Ba2Fe2Rh2As3P (C2)

This crystal was derived from BaFeRhAs2 (I-4m2; itself a constructed crystal) by replacing 25% of the As by Sb in an ordered pattern, then replacing Sb by P.

How was it computed?
We optimised the atoms and lattice with plane-wave r2SCAN, keeping the symmetry. For comparison we relaxed it with the hybrid HSE06 and PBEsol.

Computing times, on virtual CPUs of a shared AMD EPYC server
Method | k-points | One run
r2SCAN | 5×5×5 | 2.1 min on 1 CPU
PBEsol | 5×5×5 | 94 s on 1 CPU
HSE06 | 5×5×5 | 1.7 min on 4 CPUs
PBEsol+DMFT (w2dynamics) | 6×6×6 | not given
One run is the wall time to compute the 10-atom cell from scratch, at fixed geometry with those k-points, plus any analysis of its bands, orbitals and charges, which differs between methods. DMFT's k-points and times are for primitive cells, which can have fewer atoms, and one run covers its bands and all the iterations of its loop.

The properties listed below are for a state with no moment on Fe. The formation energy's elemental references include orthorhombic P. HSE06 tends to make a metal's bands too wide and its moments too large, so a GGA is often nearer to measurement. The density of states is a broadened average over interpolated bands, and can be 20% or more from the value at the Fermi level itself.

Where are the atoms?
The crystal is monoclinic (C2). Its primitive cell in JSON:
{"lattice_angstrom": [[-3.9641, 3.9821, 0.0], [-3.9637, -3.9816, 0.0], [1.9818, 1.9908, 6.389]], "species": ["Fe", "Fe", "P", "As", "As", "As", "Rh", "Rh", "Ba", "Ba"], "fractional": [[0.7539, 0.0065, 0.5053], [0.2461, 0.4987, 0.5053], [0.0, 0.3403, 0.6807], [0.5, 0.8515, 0.7031], [0.5, 0.1505, 0.301], [0.0, 0.65, 0.3], [0.7533, 0.5003, 0.5065], [0.2467, 0.0063, 0.5065], [0.0, 0.9979, 0.9958], [0.5, 0.4979, 0.9959]]}

What does the calculation predict?
Formation energy (eV/atom): r2SCAN gives −0.749, HSE06 gives −0.594, PBEsol gives −0.786
Volume per atom (Å³): r2SCAN gives 20.17, HSE06 gives 19.85, PBEsol gives 19.49
Bulk modulus (GPa): PBEsol gives 89
Density of states at E_F (states/eV per atom): r2SCAN gives 0.45, HSE06 gives 0.32, PBEsol gives 0.54

It has no band gap in r2SCAN. It has none in HSE06 either. Dynamical mean-field theory (PBEsol+DMFT in w2dynamics; U = 6.6 eV and J = 0.82 eV on Fe d; U = 4.5 eV and J = 0.67 eV on Rh d; a static U of 2 eV on As p and 2 eV on P p) describes the paramagnet at 600 K. Such results depend on U and J, and some true Mott insulators stay metals. The paramagnet is a Fermi liquid. It has a mass enhancement of 1.3 and no large unscreened d moment.

What is known of its stability?
At 0 K, r2SCAN finds no imaginary vibration at the zone centre.